Relaxed structures from a DFT study of the aqueous cleavage of the Si-Cl bond of Si(SiH3)3-Cl (a cluster model of silicon after a halogen's etch) by water (helped by NH3); 3 further explicit waters

They can include metastable forms and fragments. Learned potentials proposed many of the starting structures.

The reactants' complex (1 Cl, 20 H, 1 N, 4 O and 4 Si atoms, singlet), relaxed in B3LYP-D4 in a continuum of water:
30
pbc="F F F"
Si 0.172 2.178 -1.97
Si 0.424 2.155 0.364
Si -1.518 1.572 1.548
Si 2.42 1.227 1.172
Cl 0.649 4.279 0.825
O -2.507 -2.696 1.258
N 1.868 -1.31 -2.132
O 0.19 -0.399 -0.213
O 0.138 -2.237 1.848
O -2.255 -1.259 -1.067
H 1.398 1.662 -2.633
H -0.057 3.57 -2.441
H -0.981 1.344 -2.394
H -1.29 0.377 2.399
H -2.626 1.277 0.602
H -1.941 2.699 2.421
H 3.202 0.62 0.064
H 3.261 2.275 1.811
H 2.138 0.179 2.186
H -2.506 -2.212 0.394
H -2.72 -3.615 1.035
H 2.726 -0.755 -2.167
H 1.439 -1.248 -3.058
H 2.153 -2.284 -2.004
H 0.834 -0.756 -0.913
H 0.253 -1.025 0.549
H 0.187 -1.784 2.703
H -0.819 -2.459 1.73
H -2.859 -0.501 -1.094
H -1.374 -0.873 -0.825

The products' complex (1 Cl, 20 H, 1 N, 4 O and 4 Si atoms, singlet), relaxed in B3LYP-D4 in a continuum of water:
30
pbc="F F F"
Si 0.76 -0.858 2.38
Si -1.192 -0.058 1.331
Si -2.475 -1.906 0.64
Si -2.422 1.189 2.9
Cl -1.296 -0.241 -2.711
O -0.805 0.957 0.052
N 1.062 1.89 -3.167
O 1.74 1.961 -0.468
O 1.068 -2.003 -1.589
O 3.123 -0.399 -0.726
H 1.714 0.251 2.646
H 0.383 -1.476 3.681
H 1.452 -1.887 1.56
H -2.898 -2.636 1.868
H -3.694 -1.491 -0.1
H -1.688 -2.842 -0.205
H -2.738 0.337 4.078
H -1.646 2.369 3.368
H -3.699 1.676 2.312
H -0.985 0.609 -0.861
H 0.683 -2.506 -0.855
H 0.746 2.788 -3.547
H 1.833 1.532 -3.742
H 0.273 1.206 -3.176
H 0.85 1.664 -0.173
H 1.382 2.007 -2.167
H 2.391 -1.004 -1.005
H 0.317 -1.473 -1.945
H 3.477 -0.788 0.087
H 2.282 1.135 -0.468

An intermediate (1 Cl, 20 H, 1 N, 4 O and 4 Si atoms, singlet), relaxed in B3LYP-D4 in a continuum of water:
30
pbc="F F F"
Si -1.689 -0.414 -2.303
Si -0.507 1.104 -0.977
Si -1.387 3.249 -0.681
Si 1.809 0.834 -0.79
Cl 0.159 2.079 -3.306
O 0.043 1.473 2.768
N 1.197 -2.92 -0.856
O -1.041 0.416 0.683
O -0.343 -2.011 1.125
O 1.01 -1.003 3.328
H -2.424 -1.408 -1.469
H -0.76 -1.169 -3.183
H -2.687 0.292 -3.146
H -2.007 3.398 0.668
H -2.44 3.525 -1.692
H -0.322 4.277 -0.802
H 2.5 2.148 -0.86
H 2.178 0.203 0.511
H 2.333 -0.038 -1.872
H 0.452 0.627 3.092
H -0.572 1.751 3.465
H 2.18 -2.691 -0.686
H 0.963 -2.537 -1.776
H 1.145 -3.938 -0.941
H -0.684 0.9 1.508
H -0.829 -0.575 0.84
H -1.058 -2.652 1.264
H 0.233 -2.377 0.354
H 1.964 -1.09 3.178
H 0.586 -1.454 2.559
